Relaxed crystal structures

Ba3SiO4(O2) (C2/c), relaxed in r2SCAN:
{"group": "I2/a", "cell": {"a": 10.503, "b": 8.453, "c": 7.562, "beta": 86.08}, "sites": [["Ba", "4e", 0.25, 0.9385, 0], ["Ba", "8f", 0.034, 0.3326, 0.2014], ["Si", "4e", 0.25, 0.5445, 0], ["O", "8f", 0.1309, 0.6564, 0.0767], ["O", "8f", 0.2037, 0.4329, 0.8387], ["O", "8f", 0.0162, 0.0684, 1.0525]]}

Ba5Al12SnO24 (P3), relaxed in r2SCAN:
{"group": "P3", "cell": {"a": 9.033, "c": 8.858}, "sites": [["Ba", "1a", 0, 0, 0.26], ["Ba", "1a", 0, 0, 0.7807], ["Ba", "1b", "1/3", "2/3", 0.2366], ["Sn", "1b", "1/3", "2/3", 0.6863], ["Ba", "1c", "2/3", "1/3", 0.2505], ["Ba", "1c", "2/3", "1/3", 0.761], ["Al", "3d", 0.0001, 0.3407, 0.0685], ["Al", "3d", -0.0011, 0.3428, 0.456], ["Al", "3d", 0.9977, 0.6765, 0.5698], ["Al", "3d", 0.9985, 0.6686, 0.9581], ["O", "3d", -0.0004, 0.3809, 0.2637], ["O", "3d", 0.9826, 0.6942, 0.7634], ["O", "3d", 0.9032, 0.448, -0.0115], ["O", "3d", 0.8772, 0.1204, 0.0368], ["O", "3d", 0.2147, 0.4198, 1.0278], ["O", "3d", 0.1026, 0.5529, 0.5405], ["O", "3d", 0.7825, 0.2125, 0.5027], ["O", "3d", 0.119, 0.2446, 0.4957]]}

Ba6Al12O23(O2) (C2), relaxed in r2SCAN:
{"group": "C2", "cell": {"a": 15.764, "b": 9.047, "c": 8.921, "beta": 91.4}, "sites": [["Ba", "2a", 0, 0, 0], ["Ba", "2b", 0, 0.0112, 0.5], ["Ba", "4c", 0.1653, 0.5119, 0.9901], ["Ba", "4c", 0.1702, 0.5105, 0.4902], ["Al", "4c", 0.0025, 0.3367, 0.2702], ["Al", "4c", 0.0017, 0.674, 0.1972], ["Al", "4c", 0.1639, 0.8491, 0.6889], ["Al", "4c", 0.1655, 0.8534, 0.3023], ["Al", "4c", 0.1747, 0.184, 0.183], ["Al", "4c", 0.1756, 0.1811, 0.8065], ["O", "2a", 0, 0.6621, 0], ["O", "4c", 0.0403, 0.299, 0.4588], ["O", "4c", 0.0446, 0.5107, 0.7358], ["O", "4c", 0.0604, 0.8277, 0.755], ["O", "4c", 0.0644, 0.1932, 0.7861], ["O", "4c", 0.1039, 0.3326, 0.1992], ["O", "4c", 0.1086, 0.6936, 0.2507], ["O", "4c", 0.1254, 0.0125, 0.2125], ["O", "4c", 0.1524, 0.8787, 0.4952], ["O", "4c", 0.2049, 0.2016, 0.9962], ["O", "4c", 0.2151, 0.0074, 0.7579], ["O", "4c", 0.2248, 0.3299, 0.7182], ["O", "4c", 0.2302, 0.6944, 0.7113]]}

Ba6In2Al10O23(O2) (C2), relaxed in r2SCAN:
{"group": "C2", "cell": {"a": 16.043, "b": 9.216, "c": 8.869, "beta": 90.46}, "sites": [["Ba", "2a", 0, 0, 0], ["Ba", "2b", 0, -0.003, 0.5], ["Ba", "4c", 0.1649, 0.5162, 0.9849], ["Ba", "4c", 0.1727, 0.5206, 0.486], ["In", "4c", -0.0014, 0.3415, 0.2738], ["Al", "4c", 0.0006, 0.6914, 0.199], ["Al", "4c", 0.1644, 0.8606, 0.6896], ["Al", "4c", 0.1673, 0.8671, 0.301], ["Al", "4c", 0.182, 0.1949, 0.1877], ["Al", "4c", 0.1823, 0.1851, 0.8179], ["O", "2a", 0, 0.6661, 0], ["O", "4c", 0.0485, 0.2769, 0.4939], ["O", "4c", 0.0504, 0.5428, 0.7191], ["O", "4c", 0.0609, 0.8437, 0.7551], ["O", "4c", 0.0728, 0.1909, 0.8257], ["O", "4c", 0.1191, 0.3494, 0.2112], ["O", "4c", 0.1053, 0.7152, 0.253], ["O", "4c", 0.131, 0.0265, 0.2106], ["O", "4c", 0.1558, 0.8969, 0.4955], ["O", "4c", 0.2184, 0.2129, 1.0025], ["O", "4c", 0.2165, 0.013, 0.7638], ["O", "4c", 0.2249, 0.3336, 0.72], ["O", "4c", 0.226, 0.7032, 0.7041]]}

Ba6Ga10Al2O23(O2) (C2), relaxed in r2SCAN:
{"group": "C2", "cell": {"a": 16.088, "b": 9.251, "c": 8.96, "beta": 91.98}, "sites": [["Ba", "2a", 0, 0, 0], ["Ba", "2b", 0, 1.0293, 0.5], ["Ba", "4c", 0.1672, 0.5227, 0.9853], ["Ba", "4c", 0.1723, 0.511, 0.4781], ["Ga", "4c", 1.0014, 0.349, 0.2606], ["Al", "4c", 0.0031, 0.6848, 0.1971], ["Ga", "4c", 0.1602, 0.8587, 0.6889], ["Ga", "4c", 0.1666, 0.8647, 0.3002], ["Ga", "4c", 0.179, 0.1982, 0.1829], ["Ga", "4c", 0.1766, 0.1893, 0.8086], ["O", "2a", 0, 0.6824, 0], ["O", "4c", 0.0391, 0.3105, 0.4589], ["O", "4c", 0.0473, 0.526, 0.7443], ["O", "4c", 0.0526, 0.8388, 0.7472], ["O", "4c", 0.0617, 0.1941, 0.7985], ["O", "4c", 0.1077, 0.3524, 0.1968], ["O", "4c", 0.1081, 0.6978, 0.2575], ["O", "4c", 0.1299, 0.0193, 0.1861], ["O", "4c", 0.1515, 0.9242, 0.4939], ["O", "4c", 0.2203, 0.2347, -0.0035], ["O", "4c", 0.2189, 0.0087, 0.7764], ["O", "4c", 0.2201, 0.336, 0.6993], ["O", "4c", 0.2269, 0.6972, 0.6938]]}

Rb8Al8O15(O2) (P1), relaxed in r2SCAN:
{"group": "P1", "cell": {"a": 7.848, "b": 8.031, "c": 8.1, "alpha": 88.38, "beta": 89.19, "gamma": 89.25}, "sites": [["Rb", "1a", 0.515, 0.505, 0.51], ["Rb", "1a", 0.4666, -0.0276, 0.0207], ["Rb", "1a", -0.0239, 0.4694, 0.9802], ["Rb", "1a", 0.9882, -0.0096, 0.487], ["Rb", "1a", 0.7322, 0.756, 0.756], ["Rb", "1a", 0.7115, 0.235, 0.2513], ["Rb", "1a", 0.2276, 0.7089, 0.2588], ["Rb", "1a", 0.2578, 0.2322, 0.7406], ["Al", "1a", 0.9762, 0.9828, 0.982], ["Al", "1a", -0.0126, 0.4737, 0.5172], ["Al", "1a", 0.4889, -0.0359, 0.4905], ["Al", "1a", 0.4838, 0.5014, -0.0057], ["Al", "1a", 0.2574, 0.2638, 0.2833], ["Al", "1a", 0.2164, 0.7388, 0.743], ["Al", "1a", 0.7157, 0.2232, 0.7521], ["Al", "1a", 0.7586, 0.723, 0.2405], ["O", "1a", 0.1336, 0.1213, 0.0547], ["O", "1a", 0.0574, 0.2088, 0.1977], ["O", "1a", 0.0543, 0.623, 0.655], ["O", "1a", 0.5904, 0.0944, 0.6301], ["O", "1a", 0.6279, 0.6329, 0.0923], ["O", "1a", 0.9177, 0.836, 0.133], ["O", "1a", 0.8728, 0.3167, 0.6248], ["O", "1a", 0.3644, 0.8139, 0.5949], ["O", "1a", 0.3891, 0.3762, 0.1496], ["O", "1a", 0.1032, 0.9086, 0.8228], ["O", "1a", 0.18, 0.3904, 0.439], ["O", "1a", 0.6417, 0.8564, 0.3707], ["O", "1a", 0.5907, 0.3811, 0.8447], ["O", "1a", 0.7995, 0.0962, 0.9127], ["O", "1a", 0.8599, 0.5648, 0.3606], ["O", "1a", 0.3598, 0.0847, 0.3581], ["O", "1a", 0.325, 0.625, 0.8983]]}

Ba8Ti4O15(O2) (P1), relaxed in r2SCAN:
{"group": "P1", "cell": {"a": 7.744, "b": 6.099, "c": 10.639, "alpha": 87, "beta": 89.59, "gamma": 90.73}, "sites": [["Ba", "1a", 0.655, 0.25, 0.416], ["Ba", "1a", 0.8224, 0.763, 0.9141], ["Ba", "1a", 0.3362, 0.7295, 0.5676], ["Ba", "1a", 0.1439, 0.243, 0.0686], ["Ba", "1a", 0.9853, 0.2687, 0.7023], ["Ba", "1a", 0.4988, 0.7622, 0.1941], ["Ba", "1a", -0.0062, 0.7367, 0.2911], ["Ba", "1a", 0.4836, 0.2255, 0.7957], ["Ti", "1a", 0.2242, 0.226, 0.4171], ["Ti", "1a", 0.2642, 0.7415, 0.919], ["Ti", "1a", 0.774, 0.7503, 0.5753], ["Ti", "1a", 0.705, 0.2543, 0.0739], ["O", "1a", 0.9855, 0.3491, 0.4383], ["O", "1a", -0.0038, 0.1972, 0.3329], ["O", "1a", 0.2886, 0.1815, 0.5804], ["O", "1a", 0.3461, 0.4623, 0.3603], ["O", "1a", 0.3049, 0.9799, 0.3492], ["O", "1a", 0.4747, 0.2132, 0.0664], ["O", "1a", 0.7937, 0.3231, 0.9169], ["O", "1a", 0.8077, -0.0043, 0.1226], ["O", "1a", 0.7585, 0.4777, 0.1735], ["O", "1a", 0.0047, 0.7144, 0.5715], ["O", "1a", 0.6926, 0.8115, 0.4173], ["O", "1a", 0.6644, 0.4965, 0.6304], ["O", "1a", 0.7176, -0.0219, 0.6712], ["O", "1a", 0.4936, 0.7909, 0.9174], ["O", "1a", 0.1851, 0.6821, 0.0798], ["O", "1a", 0.1515, 0.9887, 0.8642], ["O", "1a", 0.2097, 0.5032, 0.8314]]}

Ba3Ga6O11(O2) (C2), relaxed in r2SCAN:
{"group": "C2", "cell": {"a": 16.121, "b": 9.254, "c": 9.168, "beta": 91.32}, "sites": [["Ba", "2a", 0, 0, 0], ["Ba", "2b", 0, 0.0008, 0.5], ["Ba", "4c", 0.1691, 0.4986, 0.9937], ["Ba", "4c", 0.17, 0.4961, 0.4866], ["Ga", "4c", -0.0012, 0.3161, 0.3035], ["Ga", "4c", 0.0033, 0.6325, 0.1828], ["Ga", "4c", 0.158, 0.8121, 0.7346], ["Ga", "4c", 0.171, 0.8317, 0.2714], ["Ga", "4c", 0.1738, 0.1679, 0.1733], ["Ga", "4c", 0.1695, 0.1559, 0.7972], ["O", "2a", 0, 0.547, 0], ["O", "2b", 0, 0.2798, 0.5], ["O", "4c", 0.0504, 0.494, 0.7111], ["O", "4c", 0.0611, 0.7956, 0.8318], ["O", "4c", 0.0562, 0.1542, 0.7688], ["O", "4c", 0.1069, 0.3119, 0.2404], ["O", "4c", 0.113, 0.6648, 0.2356], ["O", "4c", 0.1395, -0.0208, 0.1515], ["O", "4c", 0.1525, 0.9225, 0.4546], ["O", "4c", 0.1172, 0.8014, 0.539], ["O", "4c", 0.2011, 0.2172, 0.9832], ["O", "4c", 0.2168, -0.0236, 0.7694], ["O", "4c", 0.2204, 0.2895, 0.6833], ["O", "4c", 0.224, 0.6513, 0.7354]]}

Ba6Ga12O23(O2) (C2), relaxed in r2SCAN:
{"group": "C2", "cell": {"a": 16.107, "b": 9.28, "c": 8.995, "beta": 91.73}, "sites": [["Ba", "2a", 0, -0.0181, 0], ["Ba", "2b", 0, 0.01, 0.5], ["Ba", "4c", 0.1663, 0.5067, 0.9853], ["Ba", "4c", 0.1704, 0.4942, 0.4819], ["Ga", "4c", 0.0006, 0.3298, 0.2619], ["Ga", "4c", 0.0029, 0.6673, 0.2054], ["Ga", "4c", 0.163, 0.8466, 0.6878], ["Ga", "4c", 0.1681, 0.853, 0.301], ["Ga", "4c", 0.1781, 0.1836, 0.1842], ["Ga", "4c", 0.1774, 0.1745, 0.8116], ["O", "2a", 0, 0.6552, 0], ["O", "4c", 0.0388, 0.2877, 0.4581], ["O", "4c", 0.0513, 0.5045, 0.7317], ["O", "4c", 0.0544, 0.831, 0.7444], ["O", "4c", 0.0626, 0.1784, 0.8029], ["O", "4c", 0.1065, 0.3378, 0.1968], ["O", "4c", 0.1126, 0.6823, 0.2635], ["O", "4c", 0.1283, 0.0055, 0.1885], ["O", "4c", 0.1546, 0.9129, 0.494], ["O", "4c", 0.2207, 0.2181, 0.9993], ["O", "4c", 0.2204, -0.0046, 0.7775], ["O", "4c", 0.219, 0.3255, 0.7063], ["O", "4c", 0.2286, 0.6846, 0.6914]]}

Ba6Ga10Al2O23(O2) (P1), relaxed in r2SCAN:
{"group": "P1", "cell": {"a": 9.223, "b": 9.228, "c": 8.984, "alpha": 90.64, "beta": 90.31, "gamma": 60.26}, "sites": [["Ba", "1a", 0, 0, 0], ["Ba", "1a", 0.0058, -0.0099, 0.4933], ["Ba", "1a", 0.3484, 0.3246, 0.9955], ["Ba", "1a", 0.676, 0.647, 0.014], ["Ba", "1a", 0.3334, 0.3317, 0.4933], ["Ba", "1a", 0.6798, 0.6528, 0.5184], ["Al", "1a", 1.0271, 0.3032, 0.3209], ["Al", "1a", 0.0309, 0.2981, 0.7022], ["Ga", "1a", 0.0213, 0.6261, 0.2056], ["Ga", "1a", 1.0101, 0.6235, 0.8346], ["Ga", "1a", 0.3357, 0.6466, 0.7434], ["Ga", "1a", 0.7019, 0.9592, 0.3094], ["Ga", "1a", 0.354, 0.6634, 0.267], ["Ga", "1a", 0.6988, -0.0328, 0.6927], ["Ga", "1a", 0.3674, 0.9913, 0.1791], ["Ga", "1a", 0.6889, 0.3131, 0.8012], ["Ga", "1a", 0.3689, 0.9812, 0.8034], ["Ga", "1a", 0.6866, 0.3088, 0.2104], ["O", "1a", 0.7755, 0.8962, 0.5017], ["O", "1a", 0.3234, 0.7548, 0.4628], ["O", "1a", 0.2408, 0.6809, 0.5503], ["O", "1a", 0.0035, 0.5452, 0.0217], ["O", "1a", 0.0498, 0.2536, 0.5109], ["O", "1a", 0.1201, 0.4267, 0.7299], ["O", "1a", 0.9399, 0.5212, 0.3225], ["O", "1a", 0.1532, 0.7077, 0.8594], ["O", "1a", 0.9042, 0.8562, 0.2097], ["O", "1a", 0.1405, 0.1023, 0.7903], ["O", "1a", 0.9108, 0.2138, 0.2489], ["O", "1a", 0.2287, 0.2052, 0.2415], ["O", "1a", 0.8177, 0.4061, 0.7549], ["O", "1a", 0.2478, 0.5439, 0.2385], ["O", "1a", 0.7912, 0.7677, 0.7919], ["O", "1a", 0.2801, 0.8507, 0.1561], ["O", "1a", 0.7973, 0.092, 0.7441], ["O", "1a", 0.4408, 0.0037, 0.9906], ["O", "1a", 0.6583, 0.3213, 0.0059], ["O", "1a", 0.4534, 0.7539, 0.7744], ["O", "1a", 0.5958, 0.1876, 0.287], ["O", "1a", 0.4708, 0.0653, 0.6836], ["O", "1a", 0.581, 0.5269, 0.2724], ["O", "1a", 0.4747, 0.4199, 0.7312], ["O", "1a", 0.5666, 0.8693, 0.2776]]}
